Relaxed structures from a DFT study of N on O's site next to Sn on Si's site in SiO2 (P3221)

They can include metastable forms, forms that only their symmetry keeps from distorting, and reference structures, such as a clean host or a free molecule. Many lattices were held, and may come from another functional. Learned potentials proposed many of the starting structures, and made any amorphous part.

A supercell with the defect (1 N, 95 O, 47 Si and 1 Sn atoms, net moment 1 μB), relaxed in HSE06:
144
Lattice="-12.2981 4.2602 0 -2.4596 -12.7805 0 7.3788 4.2602 10.8321" pbc="T T T"
Si -13.47 -6.266 0.001
Si -8.566 -6.273 0.009
Si -6.045 -1.996 0.026
Si -1.157 -1.985 0.026
Si -11.02 -1.966 0.056
O -2.164 -6.2 0.486
O -4.624 -10.293 0.617
O -7.023 2.519 0.626
O -11.98 2.609 0.58
O -12.024 -6.002 0.657
O -7.11 -6.027 0.652
O -4.592 -1.755 0.683
O -9.553 -1.738 0.678
O -4.641 -6.781 1.13
O -4.606 1.729 1.132
O -9.492 1.872 1.105
O -2.18 -11.039 1.153
O -9.57 -6.769 1.17
O -7.076 -2.48 1.169
O -2.112 -2.498 1.227
O -12.019 -2.448 1.233
Si -1.254 -6.648 1.74
Si -10.968 2.042 1.708
Si -3.642 -10.81 1.788
Si -11.023 -6.516 1.812
Si -6.082 -6.518 1.796
Si -8.531 -2.249 1.815
Si -6.048 1.995 1.8
Si -3.581 -2.241 1.85
O -11.465 0.593 2.178
O -1.715 -8.074 2.34
O -11.563 -7.891 2.446
O -1.705 0.591 2.429
O -6.587 -7.892 2.462
O -9.049 -3.637 2.45
O -4.097 -3.638 2.457
O -6.593 0.629 2.461
O -1.447 -5.586 2.931
O -5.979 -5.391 2.944
O -3.603 -9.724 2.981
O -10.93 -5.397 2.97
O 1.366 -1.186 2.955
O -8.461 -1.138 2.982
O -3.545 -1.127 3.02
O -5.97 3.112 2.961
Si -2.625 -8.594 3.574
Si -7.53 -8.506 3.615
Si -9.986 -4.261 3.604
Si -5.026 -4.276 3.606
Sn -0.265 -4.261 3.632
Si -7.515 -0.006 3.625
Si -2.644 0.061 3.632
Si -10.014 4.23 3.603
O -8.485 -7.366 4.231
O -3.521 -7.426 4.225
O -10.931 -3.11 4.238
O -3.597 1.231 4.199
O -5.948 -3.134 4.266
O -1.405 -2.866 4.266
O -8.458 1.117 4.286
O 1.33 1.076 4.275
O -1.681 -9.191 4.737
O -9.05 3.623 4.743
O -9.057 -4.876 4.772
O -4.097 -4.923 4.754
O -6.596 -0.651 4.784
O -4.16 3.694 4.814
O -1.732 -0.406 4.887
N 0.986 -4.739 5.1
Si -8.536 -6.263 5.408
Si -3.584 -6.309 5.386
Si -6.012 -2.01 5.417
Si 1.274 2.216 5.415
Si -8.543 2.258 5.424
Si -3.642 2.293 5.418
Si 1.404 -6.353 5.495
Si -1.225 -1.822 5.475
O -2.115 -6.072 6.026
O -7.076 -6.039 6.049
O -9.396 -2.026 6.048
O -4.553 -1.696 6.023
O 0.297 -1.724 6
O 2.734 2.466 6.046
O -7.093 2.513 6.072
O -2.189 2.514 6.077
O -4.601 -6.787 6.546
O 0.342 -6.813 6.618
O -6.931 -2.562 6.628
O 2.742 -2.467 6.587
O -4.64 1.763 6.57
O 0.264 1.75 6.584
O -7.087 6.021 6.562
O -2.113 -2.31 6.732
Si -6.051 -6.52 7.203
Si -1.132 -6.548 7.221
Si 1.271 -2.227 7.192
Si -6.086 2.019 7.23
Si -1.188 2.007 7.236
Si 3.755 2.001 7.204
Si -8.401 -2.39 7.253
Si -3.624 -2.165 7.258
O -4.137 -3.575 7.829
O -1.65 -7.924 7.863
O -8.912 -3.746 7.946
O 0.742 -3.584 7.873
O -6.608 0.644 7.884
O -1.73 0.648 7.906
O 3.251 0.629 7.871
O -4.121 4.906 7.891
O 3.878 -5.468 8.341
O -5.951 -5.383 8.342
O -1.081 -5.398 8.349
O 1.325 -1.087 8.337
O 3.825 3.146 8.338
O -3.656 -1.069 8.44
O -1.08 3.127 8.394
O -6.001 3.151 8.375
Si 2.313 -8.535 9.031
Si -5.036 -4.233 8.993
Si -0.169 -4.249 9.021
Si -7.549 -0.032 9.004
Si 2.302 -0.002 9.011
Si -5.069 4.283 9.039
Si -0.124 4.251 9.032
Si -2.659 0.028 9.072
O 1.387 -7.347 9.602
O 3.715 -3.215 9.608
O -5.99 -3.132 9.68
O -1.123 -3.142 9.693
O 1.408 1.14 9.705
O -3.576 1.159 9.747
O -6.008 5.418 9.694
O -1.036 5.417 9.658
O -4.04 -4.838 10.108
O 3.234 -0.684 10.135
O 0.77 -4.881 10.172
O -6.622 -0.633 10.18
O -1.708 -0.634 10.194
O 0.814 3.636 10.192
O -4.147 3.656 10.202
O 5.598 3.626 10.26
Si 1.301 -6.265 10.799
Si 3.715 -2.084 10.758
Si -1.089 6.57 10.784
